Computed properties of ZrPt6Ag (Amm2)

ZrPt6Ag was modelled from ZrPt6Ag (P4/mmm; itself a constructed crystal) by rearranging the Zr and Ag atoms into a pattern of space group Amm2.

The geometry is from r2SCAN (VASP, 450 eV cutoff) under symmetry constraints. Values from PBEsol (VASP) and the machine-learned potential SevenNet-l3i5 follow a separate relaxation.

Computing times, on virtual CPUs of a shared Intel Xeon server
Method | k-points | One run
r2SCAN (VASP) | 6×4×6 | 5.6 min on 16 CPUs
PBEsol (VASP) | 6×4×6 | 3.8 min on 12 CPUs
TM (VASP) | 6×4×6 | 5.2 min on 16 CPUs
SevenNet-l3i5 | n/a | 2 s on 1 CPU
One run is the wall time to compute the 24-atom cell from scratch, at fixed geometry with those k-points, plus any analysis of its bands, orbitals and charges, which differs between methods.

The density of states is a broadened average over interpolated bands, and can be 20% or more from the value at the Fermi level itself. The k-mesh alone can make changes of about 3% in the density of states, so its trend here is hardly resolved.

data_ZrPt6Ag
_symmetry_space_group_name_H-M 'Amm2'
_symmetry_Int_Tables_number 38
_cell_length_a 7.975
_cell_length_b 5.669
_cell_length_c 16.986
_cell_angle_alpha 90
_cell_angle_beta 90
_cell_angle_gamma 90
loop_
_atom_site_label
_atom_site_fract_x
_atom_site_fract_y
_atom_site_fract_z
Zr1 0 0 0.9992
Zr2 0 0 0.3309
Ag1 0 0 0.6671
Zr3 0.5 0 0.0031
Ag2 0.5 0 0.3318
Ag3 0.5 0 0.6677
Pt1 0 0 0.4975
Pt2 0 0 0.8345
Pt3 0 0 0.1662
Pt4 0.5 0 0.5006
Pt5 0.5 0 0.8353
Pt6 0.5 0 0.1664
Pt7 0.2501 0.2501 0.4169
Pt8 0.2481 0.2497 0.2503
Pt9 0.2496 0.2494 0.0826

Property | r2SCAN | PBEsol | SevenNet-l3i5
Formation energy (eV/atom) | −0.581 | −0.538 | −0.540
Volume per atom (Å³) | 16.00 | 15.62 | 16.40
Bulk modulus (GPa) | n/a | n/a | 206
Density of states within 0.4 eV of E_F (states/eV per atom) | 0.75 | 0.78 | n/a

It has no band gap in r2SCAN, and the states at the Fermi level are mainly Pt d.

At 0 K, SevenNet-l3i5 finds no imaginary vibration in a supercell of 48 atoms. In r2SCAN another ordering, of space group Cmmm, lies 10 meV/atom lower.